Relaxed structures: AlAs/InP on In0.25Ga0.75As(001)

Each layer is strained to the substrate's lattice, and an alloy is one quasirandom cell.

A superlattice of the two layers (Al6As6In6P6), relaxed in r2SCAN:
24
Lattice="4.0729 0 0 0 4.0729 0 0 0 34.7924" pbc="T T T"
Al 0 0 0.698
As 2.036 0 2.087
Al 2.036 2.036 3.478
As 0 2.036 4.872
Al 0 0 6.265
As 2.036 0 7.658
Al 2.036 2.036 9.05
As 0 2.036 10.442
Al 0 0 11.835
As 2.036 0 13.228
Al 2.036 2.036 14.622
As 0 2.036 15.992
In 0 0 17.615
P 2.036 0 19.122
In 2.036 2.036 20.631
P 0 2.036 22.139
In 0 0 23.646
P 2.036 0 25.154
In 2.036 2.036 26.661
P 0 2.036 28.17
In 0 0 29.677
P 2.036 0 31.186
In 2.036 2.036 32.693
P 0 2.036 34.219
